Relaxed structures from a DFT study of Al(N(CH3)2)3 adsorbed on Al-terminated γ-TiAl(110)

They can include metastable forms and reference structures, such as a clean host or a free molecule. Learned potentials proposed many of the starting structures, and made any amorphous part.

A slab (Al65C6H18N3Ti48), relaxed in rev-vdW-DF2 with the first 64 atoms held:
140
Lattice="13.8647 0 0 -4.3372 13.1689 0 0 0 27.5" pbc="T T F"
Al 5.795 0.823 6
Al 12.727 0.823 6
Al 3.519 2.469 6
Al 10.452 2.469 6
Al 1.244 4.115 6
Al 8.177 4.115 6
Al -1.031 5.761 6
Al 5.901 5.761 6
Al 3.626 7.407 6
Al 10.559 7.407 6
Al 1.351 9.054 6
Al 8.283 9.054 6
Al -0.924 10.7 6
Al 6.008 10.7 6
Al -3.2 12.346 6
Al 3.733 12.346 6
Ti 3.466 0 7.404
Ti 10.399 0 7.404
Ti 1.191 1.646 7.404
Ti 8.123 1.646 7.404
Ti -1.084 3.292 7.404
Ti 5.848 3.292 7.404
Ti 3.573 4.938 7.404
Ti 10.505 4.938 7.404
Ti 1.298 6.584 7.404
Ti 8.23 6.584 7.404
Ti -0.978 8.23 7.404
Ti 5.955 8.23 7.404
Ti -3.253 9.877 7.404
Ti 3.679 9.877 7.404
Ti 1.404 11.523 7.404
Ti 8.337 11.523 7.404
Al 5.795 0.823 8.808
Al 12.727 0.823 8.808
Al 3.519 2.469 8.808
Al 10.452 2.469 8.808
Al 1.244 4.115 8.808
Al 8.177 4.115 8.808
Al -1.031 5.761 8.808
Al 5.901 5.761 8.808
Al 3.626 7.407 8.808
Al 10.559 7.407 8.808
Al 1.351 9.054 8.808
Al 8.283 9.054 8.808
Al -0.924 10.7 8.808
Al 6.008 10.7 8.808
Al -3.2 12.346 8.808
Al 3.733 12.346 8.808
Ti 3.466 0 10.212
Ti 10.399 0 10.212
Ti 1.191 1.646 10.212
Ti 8.123 1.646 10.212
Ti -1.084 3.292 10.212
Ti 5.848 3.292 10.212
Ti 3.573 4.938 10.212
Ti 10.505 4.938 10.212
Ti 1.298 6.584 10.212
Ti 8.23 6.584 10.212
Ti -0.978 8.23 10.212
Ti 5.955 8.23 10.212
Ti -3.253 9.877 10.212
Ti 3.679 9.877 10.212
Ti 1.404 11.523 10.212
Ti 8.337 11.523 10.212
Al 5.798 0.828 11.616
Al 12.735 0.819 11.631
Al 3.524 2.487 11.646
Al 10.457 2.464 11.625
Al 1.255 4.122 11.628
Al 8.173 4.111 11.617
Al -1.037 5.762 11.622
Al 5.886 5.752 11.646
Al 3.623 7.396 11.626
Al 10.549 7.409 11.633
Al 8.282 9.046 11.639
Al 1.348 9.059 11.622
Al -0.929 10.708 11.633
Al 6.014 10.694 11.631
Al -3.193 12.349 11.639
Al 3.739 12.343 11.624
Ti 8.132 1.64 13.027
Ti -1.081 3.287 13.042
Ti 10.505 4.936 13.028
Ti 1.28 6.597 13.01
Ti -0.988 8.238 13.046
Ti 3.685 9.876 13.04
Ti 1.406 11.524 13.027
Ti 6.075 13.159 13.045
Ti 3.486 0.038 13.067
Ti 1.211 1.659 13.051
Ti 5.846 3.295 13.057
Ti 8.2 6.554 13.068
Ti 5.949 8.208 13.05
Ti 10.606 9.88 13.068
Ti 8.348 11.514 13.067
Ti 3.573 4.938 13.16
Al 5.826 0.804 14.315
Al 10.46 2.463 14.35
Al 1.22 4.134 14.333
Al 8.204 4.092 14.318
Al -1.047 5.758 14.341
Al 3.6 7.426 14.327
Al 1.349 9.071 14.34
Al 3.741 12.341 14.349
Al 12.742 0.826 14.365
Al 10.546 7.397 14.362
Al 8.268 9.027 14.381
Al -0.919 10.715 14.362
Al 6.009 10.685 14.365
Al -3.179 12.368 14.38
Al 3.527 2.438 14.577
Al 5.931 5.767 14.581
Al 3.741 4.811 16.094
H 1.239 6.638 16.191
N 3.62 2.829 16.543
N 5.579 5.568 16.545
H 5.661 2.244 16.709
H 6.811 3.84 16.734
H 1.509 3.037 16.82
H 4.676 7.491 16.809
H 2.145 1.396 17.107
H 6.433 7.44 17.109
C 4.707 2.11 17.236
C 2.358 2.473 17.233
C 1.495 6.451 17.244
C 5.488 6.88 17.23
H 4.49 1.026 17.27
C 6.613 4.787 17.253
H 7.562 5.354 17.292
N 2.645 5.588 17.351
H 0.596 6.01 17.733
H 1.666 7.439 17.727
H 4.825 2.466 18.275
H 2.424 2.698 18.311
H 6.306 4.564 18.291
H 5.29 6.746 18.306
C 2.968 5.346 18.744
H 3.854 4.697 18.848
H 2.131 4.853 19.285
H 3.182 6.289 19.291

A slab (Al65C6H18N3Ti48), relaxed in rev-vdW-DF2 with the first 64 atoms held:
140
Lattice="13.8647 0 0 -4.3372 13.1689 0 0 0 27.5" pbc="T T F"
Al 5.795 0.823 6
Al 12.727 0.823 6
Al 3.519 2.469 6
Al 10.452 2.469 6
Al 1.244 4.115 6
Al 8.177 4.115 6
Al -1.031 5.761 6
Al 5.901 5.761 6
Al 3.626 7.407 6
Al 10.559 7.407 6
Al 1.351 9.054 6
Al 8.283 9.054 6
Al -0.924 10.7 6
Al 6.008 10.7 6
Al -3.2 12.346 6
Al 3.733 12.346 6
Ti 3.466 0 7.404
Ti 10.399 0 7.404
Ti 1.191 1.646 7.404
Ti 8.123 1.646 7.404
Ti -1.084 3.292 7.404
Ti 5.848 3.292 7.404
Ti 3.573 4.938 7.404
Ti 10.505 4.938 7.404
Ti 1.298 6.584 7.404
Ti 8.23 6.584 7.404
Ti -0.978 8.23 7.404
Ti 5.955 8.23 7.404
Ti -3.253 9.877 7.404
Ti 3.679 9.877 7.404
Ti 1.404 11.523 7.404
Ti 8.337 11.523 7.404
Al 5.795 0.823 8.808
Al 12.727 0.823 8.808
Al 3.519 2.469 8.808
Al 10.452 2.469 8.808
Al 1.244 4.115 8.808
Al 8.177 4.115 8.808
Al -1.031 5.761 8.808
Al 5.901 5.761 8.808
Al 3.626 7.407 8.808
Al 10.559 7.407 8.808
Al 1.351 9.054 8.808
Al 8.283 9.054 8.808
Al -0.924 10.7 8.808
Al 6.008 10.7 8.808
Al -3.2 12.346 8.808
Al 3.733 12.346 8.808
Ti 3.466 0 10.212
Ti 10.399 0 10.212
Ti 1.191 1.646 10.212
Ti 8.123 1.646 10.212
Ti -1.084 3.292 10.212
Ti 5.848 3.292 10.212
Ti 3.573 4.938 10.212
Ti 10.505 4.938 10.212
Ti 1.298 6.584 10.212
Ti 8.23 6.584 10.212
Ti -0.978 8.23 10.212
Ti 5.955 8.23 10.212
Ti -3.253 9.877 10.212
Ti 3.679 9.877 10.212
Ti 1.404 11.523 10.212
Ti 8.337 11.523 10.212
Al 5.798 0.833 11.636
Al 12.726 0.819 11.607
Al 3.512 2.478 11.599
Al 10.431 2.46 11.601
Al 1.234 4.123 11.623
Al -1.043 5.764 11.635
Al 5.903 5.761 11.631
Al 3.622 7.428 11.638
Al 10.553 7.398 11.647
Al 8.296 9.034 11.637
Al -0.902 10.702 11.638
Al 6.017 10.688 11.621
Al -3.191 12.339 11.618
Al 3.734 12.36 11.642
Al 8.167 4.096 11.652
Al 1.363 9.073 11.65
Ti 3.468 0.011 13.03
Ti 1.163 1.637 13.005
Ti 12.753 3.288 13.03
Ti 3.562 4.963 13.028
Ti 5.961 8.223 13.042
Ti 8.369 11.514 13.024
Ti 6.069 13.144 12.979
Ti 8.069 1.622 13.148
Ti 5.849 3.316 13.052
Ti 10.465 4.91 13.075
Ti 8.214 6.521 13.103
Ti 1.279 6.594 13.055
Ti -0.972 8.235 13.072
Ti -3.217 9.879 13.059
Ti 3.714 9.939 13.102
Ti 1.461 11.575 13.1
Al 12.73 0.815 14.315
Al 10.452 2.423 14.255
Al 3.439 2.496 14.255
Al 1.221 4.115 14.338
Al 6.067 10.679 14.335
Al -3.185 12.355 14.35
Al -1.05 5.751 14.367
Al 5.88 5.767 14.361
Al 3.62 7.426 14.356
Al 10.553 7.39 14.383
Al 8.306 9.038 14.357
Al 1.371 9.083 14.379
Al -0.891 10.726 14.37
Al 5.632 0.838 14.481
Al 8.197 4.059 14.643
Al 3.873 12.395 14.618
Al 7.661 1.58 16.008
H 10.494 0.737 16.236
H 5.217 3.261 16.368
N 5.756 1.206 16.493
N 4.231 13.056 16.597
H 10.295 2.794 16.684
N 8.232 3.403 16.654
H 1.173 12.267 16.724
C 9.992 0.069 16.949
H 3.898 2.176 16.853
H 6.193 12.274 16.907
C 4.985 2.369 16.962
H 6.454 4.525 17.062
C 5.209 0.032 17.211
H 4.107 0.068 17.159
C 9.589 3.417 17.253
H 9.998 4.443 17.255
H 2.787 11.614 17.259
C 7.418 4.288 17.524
C 3.72 12.074 17.588
H 7.953 5.242 17.669
H 4.457 11.258 17.693
H 10.095 0.479 17.97
H 5.175 2.571 18.032
H 5.508 0.018 18.273
H 9.566 3.042 18.292
H 7.242 3.838 18.517
H 3.574 12.529 18.584

A slab (Al65C6H18N3Ti48), relaxed in rev-vdW-DF2 with the first 64 atoms held:
140
Lattice="13.8647 0 0 -4.3372 13.1689 0 0 0 27.5" pbc="T T F"
Al 5.795 0.823 6
Al 12.727 0.823 6
Al 3.519 2.469 6
Al 10.452 2.469 6
Al 1.244 4.115 6
Al 8.177 4.115 6
Al -1.031 5.761 6
Al 5.901 5.761 6
Al 3.626 7.407 6
Al 10.559 7.407 6
Al 1.351 9.054 6
Al 8.283 9.054 6
Al -0.924 10.7 6
Al 6.008 10.7 6
Al -3.2 12.346 6
Al 3.733 12.346 6
Ti 3.466 0 7.404
Ti 10.399 0 7.404
Ti 1.191 1.646 7.404
Ti 8.123 1.646 7.404
Ti -1.084 3.292 7.404
Ti 5.848 3.292 7.404
Ti 3.573 4.938 7.404
Ti 10.505 4.938 7.404
Ti 1.298 6.584 7.404
Ti 8.23 6.584 7.404
Ti -0.978 8.23 7.404
Ti 5.955 8.23 7.404
Ti -3.253 9.877 7.404
Ti 3.679 9.877 7.404
Ti 1.404 11.523 7.404
Ti 8.337 11.523 7.404
Al 5.795 0.823 8.808
Al 12.727 0.823 8.808
Al 3.519 2.469 8.808
Al 10.452 2.469 8.808
Al 1.244 4.115 8.808
Al 8.177 4.115 8.808
Al -1.031 5.761 8.808
Al 5.901 5.761 8.808
Al 3.626 7.407 8.808
Al 10.559 7.407 8.808
Al 1.351 9.054 8.808
Al 8.283 9.054 8.808
Al -0.924 10.7 8.808
Al 6.008 10.7 8.808
Al -3.2 12.346 8.808
Al 3.733 12.346 8.808
Ti 3.466 0 10.212
Ti 10.399 0 10.212
Ti 1.191 1.646 10.212
Ti 8.123 1.646 10.212
Ti -1.084 3.292 10.212
Ti 5.848 3.292 10.212
Ti 3.573 4.938 10.212
Ti 10.505 4.938 10.212
Ti 1.298 6.584 10.212
Ti 8.23 6.584 10.212
Ti -0.978 8.23 10.212
Ti 5.955 8.23 10.212
Ti -3.253 9.877 10.212
Ti 3.679 9.877 10.212
Ti 1.404 11.523 10.212
Ti 8.337 11.523 10.212
Al 5.805 0.822 11.625
Al 12.73 0.836 11.642
Al 3.514 2.469 11.621
Al 10.462 2.476 11.643
Al 1.22 4.101 11.642
Al 8.163 4.124 11.61
Al -1.038 5.735 11.636
Al 5.887 5.77 11.629
Al 3.622 7.409 11.637
Al 10.56 7.402 11.623
Al 1.356 9.049 11.636
Al 8.28 9.063 11.627
Al -0.911 10.69 11.627
Al 6.014 10.717 11.639
Al -3.188 12.337 11.609
Al 3.749 12.355 11.638
Ti 1.201 1.629 13.019
Ti 8.133 1.673 13.048
Ti 5.823 3.29 13.023
Ti 10.482 4.939 13.028
Ti 8.219 6.609 13.031
Ti -3.246 9.855 13.023
Ti -0.843 13.166 13.027
Ti 10.432 0.044 13.081
Ti 3.54 4.925 13.058
Ti 1.286 6.568 13.061
Ti -0.976 8.202 13.051
Ti 5.95 8.255 13.056
Ti 3.692 9.891 13.067
Ti 1.43 11.525 13.054
Ti 8.362 11.546 13.053
Ti 12.735 3.236 13.202
Al 3.522 2.457 14.349
Al 8.106 4.149 14.298
Al 5.88 5.773 14.349
Al 10.551 7.409 14.35
Al -0.905 10.685 14.348
Al -3.143 12.294 14.295
Al 5.808 0.831 14.354
Al 1.225 4.077 14.38
Al -1.063 5.74 14.354
Al 3.617 7.406 14.372
Al 1.354 9.045 14.372
Al 8.288 9.069 14.355
Al 6.034 10.736 14.374
Al 3.761 12.38 14.374
Al 12.814 0.745 14.548
Al 10.338 2.51 14.55
Al 12.503 2.917 16.223
H 1.225 1.808 16.431
H 10.626 4.976 16.444
N 13.102 1.036 16.526
N 10.52 2.844 16.517
H 0.045 5.685 16.623
H 1.122 0.072 16.824
H 9.859 0.848 16.868
H 9.03 4.329 16.9
H 7.086 12.936 16.879
C 0.642 1.059 16.984
C 10.123 4.178 17.011
C 9.783 1.844 17.317
H 8.71 2.107 17.334
H 8.657 12.219 17.254
C 8.072 13.155 17.303
N -0.645 3.924 17.575
C -0.19 5.293 17.628
H 0.696 1.291 18.061
H 10.377 4.286 18.08
H -0.942 5.977 18.084
H 0.741 5.391 18.226
H 12.296 0.264 18.366
H 10.146 1.806 18.36
H 12.618 2.39 18.91
C -0.845 3.415 18.922
H 0.102 3.396 19.5
H 12.307 4.041 19.503

A slab (Al65C6H18N3Ti48), relaxed in rev-vdW-DF2 with the first 64 atoms held:
140
Lattice="13.8647 0 0 -4.3372 13.1689 0 0 0 27.5" pbc="T T F"
Al 5.795 0.823 6
Al 12.727 0.823 6
Al 3.519 2.469 6
Al 10.452 2.469 6
Al 1.244 4.115 6
Al 8.177 4.115 6
Al -1.031 5.761 6
Al 5.901 5.761 6
Al 3.626 7.407 6
Al 10.559 7.407 6
Al 1.351 9.054 6
Al 8.283 9.054 6
Al -0.924 10.7 6
Al 6.008 10.7 6
Al -3.2 12.346 6
Al 3.733 12.346 6
Ti 3.466 0 7.404
Ti 10.399 0 7.404
Ti 1.191 1.646 7.404
Ti 8.123 1.646 7.404
Ti -1.084 3.292 7.404
Ti 5.848 3.292 7.404
Ti 3.573 4.938 7.404
Ti 10.505 4.938 7.404
Ti 1.298 6.584 7.404
Ti 8.23 6.584 7.404
Ti -0.978 8.23 7.404
Ti 5.955 8.23 7.404
Ti -3.253 9.877 7.404
Ti 3.679 9.877 7.404
Ti 1.404 11.523 7.404
Ti 8.337 11.523 7.404
Al 5.795 0.823 8.808
Al 12.727 0.823 8.808
Al 3.519 2.469 8.808
Al 10.452 2.469 8.808
Al 1.244 4.115 8.808
Al 8.177 4.115 8.808
Al -1.031 5.761 8.808
Al 5.901 5.761 8.808
Al 3.626 7.407 8.808
Al 10.559 7.407 8.808
Al 1.351 9.054 8.808
Al 8.283 9.054 8.808
Al -0.924 10.7 8.808
Al 6.008 10.7 8.808
Al -3.2 12.346 8.808
Al 3.733 12.346 8.808
Ti 3.466 0 10.212
Ti 10.399 0 10.212
Ti 1.191 1.646 10.212
Ti 8.123 1.646 10.212
Ti -1.084 3.292 10.212
Ti 5.848 3.292 10.212
Ti 3.573 4.938 10.212
Ti 10.505 4.938 10.212
Ti 1.298 6.584 10.212
Ti 8.23 6.584 10.212
Ti -0.978 8.23 10.212
Ti 5.955 8.23 10.212
Ti -3.253 9.877 10.212
Ti 3.679 9.877 10.212
Ti 1.404 11.523 10.212
Ti 8.337 11.523 10.212
Al 5.809 0.814 11.629
Al 12.734 0.85 11.635
Al 3.533 2.461 11.61
Al 10.476 2.483 11.642
Al 1.235 4.108 11.643
Al 8.182 4.116 11.621
Al -1.034 5.749 11.642
Al 5.891 5.762 11.626
Al 3.61 7.397 11.638
Al 10.547 7.417 11.608
Al 1.345 9.036 11.639
Al 8.27 9.063 11.627
Al -0.921 10.69 11.626
Al 6.003 10.704 11.636
Al 3.737 12.344 11.637
Al -3.201 12.351 11.623
Ti 1.214 1.644 13.026
Ti 5.873 3.294 13.024
Ti 10.495 4.957 13.019
Ti 8.202 6.588 13.027
Ti -3.26 9.898 13.022
Ti -0.86 13.144 13.031
Ti 10.409 0.017 13.06
Ti 8.156 1.659 13.058
Ti 3.562 4.91 13.05
Ti 1.265 6.539 13.082
Ti -1.003 8.207 13.052
Ti 5.929 8.229 13.054
Ti 3.667 9.862 13.068
Ti 1.409 11.498 13.056
Ti 8.334 11.552 13.051
Ti -1.041 3.348 13.201
Al 5.816 0.811 14.349
Al 3.589 2.434 14.298
Al 8.175 4.128 14.35
Al 10.502 7.46 14.295
Al 8.264 9.069 14.348
Al -3.192 12.344 14.349
Al 12.758 0.844 14.354
Al 10.47 2.509 14.38
Al 5.888 5.754 14.354
Al 3.598 7.373 14.374
Al 1.326 9.017 14.374
Al -0.929 10.683 14.355
Al 6.005 10.709 14.372
Al 3.741 12.347 14.372
Al -1.115 5.841 14.546
Al 1.355 4.069 14.553
Al -0.816 3.667 16.222
H 1.042 1.592 16.433
H 10.471 4.803 16.439
N 1.166 3.723 16.518
N -1.398 5.555 16.524
H 11.597 0.92 16.623
H 10.594 6.539 16.827
H 2.643 2.222 16.895
H 1.848 5.71 16.884
H 0.296 6.806 16.866
C 1.551 2.382 17.006
C 11.064 5.547 16.988
H 2.984 4.436 17.341
C 1.914 4.71 17.326
C -0.69 6.598 17.297
H -1.266 7.54 17.251
C 11.831 1.312 17.628
N 12.319 2.669 17.573
H 12.563 0.613 18.094
H 1.294 2.271 18.073
H 11.011 5.319 18.066
H 10.893 1.238 18.218
H 1.552 4.743 18.369
H -0.573 6.319 18.359
C 12.527 3.177 18.92
H -0.914 4.193 18.907
H -0.64 2.537 19.504
H 11.579 3.218 19.496

A slab (Al64Ti48), relaxed in rev-vdW-DF2 with the first 64 atoms held:
112
Lattice="13.8647 0 0 -4.3372 13.1689 0 0 0 22.5" pbc="T T F"
Al 5.795 0.823 6
Al 12.727 0.823 6
Al 3.519 2.469 6
Al 10.452 2.469 6
Al 1.244 4.115 6
Al 8.177 4.115 6
Al -1.031 5.761 6
Al 5.901 5.761 6
Al 3.626 7.407 6
Al 10.559 7.407 6
Al 1.351 9.054 6
Al 8.283 9.054 6
Al -0.924 10.7 6
Al 6.008 10.7 6
Al -3.2 12.346 6
Al 3.733 12.346 6
Ti 3.466 0 7.404
Ti 10.399 0 7.404
Ti 1.191 1.646 7.404
Ti 8.123 1.646 7.404
Ti -1.084 3.292 7.404
Ti 5.848 3.292 7.404
Ti 3.573 4.938 7.404
Ti 10.505 4.938 7.404
Ti 1.298 6.584 7.404
Ti 8.23 6.584 7.404
Ti -0.978 8.23 7.404
Ti 5.955 8.23 7.404
Ti -3.253 9.877 7.404
Ti 3.679 9.877 7.404
Ti 1.404 11.523 7.404
Ti 8.337 11.523 7.404
Al 5.795 0.823 8.808
Al 12.727 0.823 8.808
Al 3.519 2.469 8.808
Al 10.452 2.469 8.808
Al 1.244 4.115 8.808
Al 8.177 4.115 8.808
Al -1.031 5.761 8.808
Al 5.901 5.761 8.808
Al 3.626 7.407 8.808
Al 10.559 7.407 8.808
Al 1.351 9.054 8.808
Al 8.283 9.054 8.808
Al -0.924 10.7 8.808
Al 6.008 10.7 8.808
Al -3.2 12.346 8.808
Al 3.733 12.346 8.808
Ti 3.466 0 10.212
Ti 10.399 0 10.212
Ti 1.191 1.646 10.212
Ti 8.123 1.646 10.212
Ti -1.084 3.292 10.212
Ti 5.848 3.292 10.212
Ti 3.573 4.938 10.212
Ti 10.505 4.938 10.212
Ti 1.298 6.584 10.212
Ti 8.23 6.584 10.212
Ti -0.978 8.23 10.212
Ti 5.955 8.23 10.212
Ti -3.253 9.877 10.212
Ti 3.679 9.877 10.212
Ti 1.404 11.523 10.212
Ti 8.337 11.523 10.212
Al 5.795 0.823 11.63
Al 12.728 0.823 11.631
Al 3.52 2.469 11.63
Al 10.453 2.469 11.63
Al 1.244 4.115 11.63
Al 8.177 4.115 11.63
Al -1.031 5.761 11.631
Al 5.901 5.761 11.63
Al 3.625 7.408 11.63
Al 10.558 7.407 11.631
Al 1.351 9.054 11.631
Al 8.283 9.053 11.63
Al -0.924 10.7 11.631
Al 6.008 10.7 11.63
Al -3.199 12.345 11.631
Al 3.733 12.346 11.63
Ti 3.468 0.001 13.05
Ti 10.4 -0.001 13.049
Ti 1.193 1.646 13.05
Ti 8.125 1.646 13.048
Ti -1.083 3.292 13.049
Ti 5.849 3.293 13.049
Ti 3.572 4.938 13.049
Ti 10.505 4.937 13.049
Ti 1.297 6.585 13.049
Ti 8.229 6.583 13.048
Ti -0.979 8.23 13.05
Ti 5.953 8.23 13.049
Ti -3.253 9.875 13.05
Ti 3.679 9.877 13.049
Ti 1.405 11.524 13.05
Ti 8.337 11.522 13.05
Al 5.796 0.824 14.367
Al 12.728 0.822 14.367
Al 3.521 2.47 14.366
Al 10.453 2.468 14.366
Al 1.244 4.115 14.367
Al 8.177 4.115 14.366
Al -1.032 5.761 14.366
Al 5.901 5.762 14.366
Al 3.625 7.407 14.367
Al 10.557 7.406 14.367
Al 1.35 9.054 14.366
Al 8.282 9.052 14.366
Al -0.924 10.7 14.367
Al 6.008 10.699 14.366
Al -3.199 12.345 14.367
Al 3.734 12.347 14.366
